Relaxed structures: Cmc21 MoP2(010) on Fm-3m Al(100)

8 cells of MoP2(010) on 16 of Al(100), with [20-1] along [010]; the film is strained by +1.9% and −1.4% in the plane and +0.1% along its normal. The learned potential PET-MAD placed the film on the substrate, for up to three pairs of terminations. DFT then relaxed up to 6 Å on each side of the interface, with the rest of the substrate held and the rest of the film rigid, and the same atoms of each slab alone.

The interface (96 Al, 48 Mo and 96 P atoms), relaxed in r2SCAN+rVV10:
240
Lattice="-5.6254 5.6254 0 -14.0635 -8.4381 0 0 0 40.96" pbc="T T F"
Al -12.659 -7.035 6.754
Al -15.472 -4.223 6.754
Al -12.659 -4.223 6.754
Al -9.847 -4.223 6.754
Al -15.472 -1.41 6.754
Al -12.659 -1.41 6.754
Al -9.847 -1.41 6.754
Al -7.034 -1.41 6.754
Al -4.221 -1.41 6.754
Al -12.659 1.403 6.754
Al -9.847 1.403 6.754
Al -7.034 1.403 6.754
Al -4.221 1.403 6.754
Al -1.409 1.403 6.754
Al -7.034 4.216 6.754
Al -4.221 4.216 6.754
Al -14.066 -5.627 8.784
Al -11.253 -5.627 8.784
Al -16.879 -2.814 8.784
Al -14.066 -2.814 8.784
Al -11.253 -2.814 8.784
Al -8.441 -2.814 8.784
Al -5.628 -2.814 8.784
Al -14.066 -0.002 8.784
Al -11.253 -0.002 8.784
Al -8.441 -0.002 8.784
Al -5.628 -0.002 8.784
Al -2.815 -0.002 8.784
Al -0.003 -0.002 8.784
Al -8.441 2.811 8.784
Al -5.628 2.811 8.784
Al -2.815 2.811 8.784
Al -12.657 -7.032 10.798
Al -15.47 -4.219 10.798
Al -12.657 -4.219 10.798
Al -9.845 -4.219 10.798
Al -7.032 -4.219 10.798
Al -15.47 -1.407 10.798
Al -12.657 -1.407 10.798
Al -9.845 -1.407 10.798
Al -7.032 -1.407 10.798
Al -4.219 -1.407 10.798
Al -9.845 1.406 10.798
Al -7.032 1.406 10.798
Al -4.219 1.406 10.798
Al -1.407 1.406 10.798
Al -7.032 4.219 10.798
Al -4.219 4.219 10.798
Al -14.087 -5.625 12.811
Al -11.265 -5.607 12.763
Al -16.913 -2.863 12.78
Al -14.077 -2.838 12.769
Al -11.213 -2.799 12.796
Al -8.404 -2.761 12.829
Al -14.074 0.041 12.78
Al -11.22 0.034 12.808
Al -2.817 -0.024 12.845
Al -5.652 5.579 12.808
Al -5.564 -2.765 12.85
Al -8.427 0.015 12.871
Al -5.61 0.006 12.868
Al -8.386 2.828 12.885
Al -5.595 2.8 12.893
Al -2.819 2.792 12.867
Al -15.507 -1.431 14.614
Al -12.667 -1.417 14.64
Al -12.671 -7.053 14.662
Al -15.421 -7.071 14.809
Al -12.64 -4.163 14.794
Al -7.014 -4.156 14.766
Al -15.523 -4.166 14.874
Al -9.837 -4.156 14.86
Al -9.846 -1.441 14.864
Al -6.971 -1.383 14.884
Al -4.143 -1.4 14.937
Al -9.808 1.466 14.903
Al -6.994 4.192 14.927
Al -6.984 1.43 14.979
Al -4.149 1.395 14.951
Al -4.25 4.241 14.973
Al -11.297 -5.729 16.599
Al -14.145 -0.218 16.559
Al -11.407 -0.017 16.567
Al -14.07 -5.565 16.664
Al -8.512 -0.058 16.758
Al -16.817 -5.623 16.901
Al -8.258 -2.921 16.884
Al -5.513 0.054 16.876
Al -5.578 -2.789 17.026
Al -13.02 -2.654 17.042
Al -2.347 0.134 16.968
Al -15.713 -2.475 17.137
Al -18.603 -2.382 17.132
Al -8.405 2.774 17.07
Al -5.568 2.814 17.088
Al -10.558 -2.249 17.705
P -17.245 -3.969 18.644
P -3.965 -0.451 18.648
P -10.259 0.298 18.641
P -13.44 0.623 18.647
P -6.335 4.827 18.551
P -10.981 -4.701 18.693
P -14.139 -4.313 18.688
P -7.131 -0.089 18.687
Mo -9.245 -3.414 19.849
Mo -2.211 0.809 19.826
Mo -5.384 1.192 19.823
Mo -8.528 1.543 19.842
Mo -11.688 1.866 19.838
Mo -12.383 -3.063 19.857
Mo -15.554 -2.73 19.9
Mo -18.718 -2.382 19.875
P -14.417 -5.978 20.05
P -4.247 -2.073 20.022
P -7.392 -1.733 20.038
P -13.73 -1.024 20.034
P -3.535 2.837 20.042
P -6.709 3.234 20.005
P -11.265 -6.334 20.055
P -10.547 -1.344 20.078
P -7.726 -4.172 21.636
P -10.895 -3.83 21.643
P -0.72 0.038 21.629
P -3.872 0.412 21.609
P -7.028 0.771 21.618
P -10.195 1.12 21.628
P -14.053 -3.489 21.659
P -17.229 -3.143 21.663
Mo -12.741 -5.542 21.873
Mo -15.905 -5.194 21.87
Mo -5.717 -1.303 21.854
Mo -8.877 -0.953 21.86
Mo -12.044 -0.605 21.863
Mo -15.202 -0.26 21.868
Mo -5.017 3.606 21.859
Mo -8.181 3.971 21.85
P -14.51 -6.842 23.091
P -7.477 -2.606 23.087
P -10.641 -2.256 23.091
P -13.804 -1.908 23.093
P -16.967 -1.563 23.098
P -3.617 1.956 23.087
P -6.785 2.32 23.087
P -9.946 2.677 23.088
P -9.418 -4.913 24.178
P -12.583 -4.561 24.178
P -15.747 -4.209 24.178
P -2.387 -0.693 24.178
P -5.551 -0.342 24.178
P -8.715 0.01 24.178
P -11.88 0.361 24.178
P -4.848 4.58 24.178
Mo -14.678 -7.815 25.379
Mo -7.646 -3.596 25.379
Mo -10.81 -3.244 25.379
Mo -13.975 -2.893 25.379
Mo -17.139 -2.541 25.379
Mo -3.779 0.975 25.379
Mo -6.943 1.327 25.379
Mo -10.107 1.678 25.379
P -12.835 -6.11 25.652
P -15.999 -5.759 25.652
P -5.803 -1.891 25.652
P -8.967 -1.54 25.652
P -12.132 -1.188 25.652
P -15.296 -0.837 25.652
P -5.1 3.031 25.652
P -8.264 3.382 25.652
P -9.319 -4.002 27.195
P -12.484 -3.65 27.195
P -15.648 -3.298 27.195
P -18.812 -2.947 27.195
P -2.288 0.217 27.195
P -5.452 0.569 27.195
P -8.616 0.921 27.195
P -11.781 1.272 27.195
Mo -11.162 -5.706 27.468
Mo -14.326 -5.354 27.468
Mo -17.491 -5.003 27.468
Mo -4.13 -1.487 27.468
Mo -7.295 -1.135 27.468
Mo -10.459 -0.784 27.468
Mo -13.623 -0.432 27.468
Mo -6.591 3.787 27.468
P -12.933 -7.023 28.67
P -5.902 -2.804 28.67
P -9.066 -2.452 28.67
P -12.23 -2.101 28.67
P -15.394 -1.749 28.67
P -2.034 1.767 28.67
P -5.199 2.118 28.67
P -8.363 2.47 28.67
P -11.001 -4.711 29.758
P -14.165 -4.36 29.758
P -17.329 -4.008 29.758
P -3.969 -0.492 29.758
P -7.133 -0.141 29.758
P -10.298 0.211 29.758
P -13.462 0.563 29.758
P -6.43 4.782 29.758
Mo -9.232 -3.426 30.965
Mo -12.396 -3.074 30.965
Mo -15.56 -2.723 30.965
Mo -18.725 -2.371 30.965
Mo -2.2 0.793 30.965
Mo -5.364 1.145 30.965
Mo -8.529 1.496 30.965
Mo -11.693 1.848 30.965
P -11.253 -6.288 31.196
P -14.418 -5.936 31.196
P -4.222 -2.069 31.196
P -7.386 -1.717 31.196
P -10.55 -1.366 31.196
P -13.714 -1.014 31.196
P -3.518 2.853 31.196
P -6.683 3.205 31.196
Mo -12.748 -5.549 32.923
Mo -15.913 -5.198 32.923
P -7.746 -4.173 32.873
P -10.91 -3.822 32.873
P -14.075 -3.47 32.873
P -17.239 -3.119 32.873
Mo -5.717 -1.33 32.923
Mo -8.881 -0.979 32.923
Mo -12.045 -0.627 32.923
Mo -15.21 -0.276 32.923
P -0.714 0.045 32.873
P -3.879 0.397 32.873
P -7.043 0.749 32.873
P -10.207 1.1 32.873
Mo -5.014 3.592 32.923
Mo -8.178 3.943 32.923
P -14.5 -6.731 34.276
P -7.469 -2.512 34.276
P -10.633 -2.161 34.276
P -13.797 -1.809 34.276
P -16.962 -1.457 34.276
P -3.601 2.059 34.276
P -6.766 2.41 34.276
P -9.93 2.762 34.276

The strained slab of Cmc21 MoP2(010) alone (48 Mo and 96 P atoms), relaxed in r2SCAN+rVV10:
144
Lattice="-5.6254 5.6254 0 -14.0635 -8.4381 0 0 0 28.8" pbc="T T F"
P -10.962 -4.629 6.566
P -14.126 -4.278 6.566
P -17.29 -3.926 6.566
P -3.93 -0.41 6.566
P -7.094 -0.059 6.566
P -10.258 0.293 6.566
P -13.423 0.644 6.566
P -6.391 4.864 6.566
Mo -9.219 -3.43 7.84
Mo -12.384 -3.078 7.84
Mo -15.548 -2.727 7.84
Mo -18.712 -2.375 7.84
Mo -2.188 0.789 7.84
Mo -5.352 1.141 7.84
Mo -8.516 1.492 7.84
Mo -11.68 1.844 7.84
P -11.236 -6.259 8.004
P -14.401 -5.907 8.004
P -4.205 -2.04 8.004
P -7.369 -1.688 8.004
P -10.533 -1.337 8.004
P -13.697 -0.985 8.004
P -3.501 2.882 8.004
P -6.666 3.234 8.004
P -7.718 -4.139 9.623
P -10.883 -3.788 9.623
P -14.047 -3.436 9.623
P -17.211 -3.084 9.623
P -0.686 0.08 9.623
P -3.851 0.432 9.623
P -7.015 0.783 9.623
P -10.179 1.135 9.623
Mo -12.727 -5.501 9.836
Mo -15.892 -5.15 9.836
Mo -5.696 -1.282 9.836
Mo -8.86 -0.931 9.836
Mo -12.024 -0.579 9.836
Mo -15.188 -0.228 9.836
Mo -4.992 3.64 9.836
Mo -8.157 3.991 9.836
P -14.494 -6.797 11.068
P -7.462 -2.578 11.068
P -10.627 -2.227 11.068
P -13.791 -1.875 11.068
P -16.955 -1.523 11.068
P -3.595 1.993 11.068
P -6.759 2.344 11.068
P -9.924 2.696 11.068
P -9.4 -4.888 12.153
P -12.564 -4.536 12.153
P -15.729 -4.184 12.153
P -2.368 -0.669 12.153
P -5.533 -0.317 12.153
P -8.697 0.035 12.153
P -11.861 0.386 12.153
P -4.829 4.605 12.153
Mo -14.659 -7.79 13.354
Mo -7.628 -3.571 13.354
Mo -10.792 -3.219 13.354
Mo -13.956 -2.868 13.354
Mo -17.121 -2.516 13.354
Mo -3.76 1 13.354
Mo -6.925 1.352 13.354
Mo -10.089 1.703 13.354
P -12.816 -6.085 13.627
P -15.981 -5.734 13.627
P -5.785 -1.866 13.627
P -8.949 -1.515 13.627
P -12.113 -1.163 13.627
P -15.277 -0.812 13.627
P -5.081 3.056 13.627
P -8.246 3.407 13.627
P -9.301 -3.977 15.17
P -12.465 -3.625 15.17
P -15.63 -3.273 15.17
P -18.794 -2.922 15.17
P -2.269 0.242 15.17
P -5.434 0.594 15.17
P -8.598 0.946 15.17
P -11.762 1.297 15.17
Mo -11.143 -5.681 15.444
Mo -14.308 -5.329 15.444
Mo -17.472 -4.978 15.444
Mo -4.112 -1.462 15.444
Mo -7.276 -1.11 15.444
Mo -10.44 -0.759 15.444
Mo -13.605 -0.407 15.444
Mo -6.573 3.812 15.444
P -12.915 -6.998 16.645
P -5.883 -2.779 16.645
P -9.047 -2.427 16.645
P -12.212 -2.076 16.645
P -15.376 -1.724 16.645
P -2.016 1.792 16.645
P -5.18 2.143 16.645
P -8.344 2.495 16.645
P -10.982 -4.686 17.733
P -14.147 -4.335 17.733
P -17.311 -3.983 17.733
P -3.951 -0.467 17.733
P -7.115 -0.115 17.733
P -10.279 0.236 17.733
P -13.444 0.588 17.733
P -6.412 4.807 17.733
Mo -9.213 -3.401 18.941
Mo -12.378 -3.049 18.941
Mo -15.542 -2.698 18.941
Mo -18.706 -2.346 18.941
Mo -2.182 0.818 18.941
Mo -5.346 1.17 18.941
Mo -8.51 1.521 18.941
Mo -11.675 1.873 18.941
P -11.235 -6.263 19.172
P -14.399 -5.911 19.172
P -4.203 -2.044 19.172
P -7.367 -1.692 19.172
P -10.532 -1.341 19.172
P -13.696 -0.989 19.172
P -3.5 2.878 19.172
P -6.664 3.23 19.172
P -7.728 -4.149 20.849
P -10.892 -3.797 20.849
P -14.056 -3.445 20.849
P -17.221 -3.094 20.849
P -0.696 0.07 20.849
P -3.86 0.422 20.849
P -7.024 0.774 20.849
P -10.189 1.125 20.849
Mo -12.73 -5.524 20.898
Mo -15.894 -5.173 20.898
Mo -5.698 -1.305 20.898
Mo -8.862 -0.954 20.898
Mo -12.027 -0.602 20.898
Mo -15.191 -0.25 20.898
Mo -4.995 3.617 20.898
Mo -8.159 3.968 20.898
P -14.482 -6.706 22.251
P -7.45 -2.487 22.251
P -10.614 -2.135 22.251
P -13.779 -1.784 22.251
P -16.943 -1.432 22.251
P -3.583 2.084 22.251
P -6.747 2.435 22.251
P -9.911 2.787 22.251
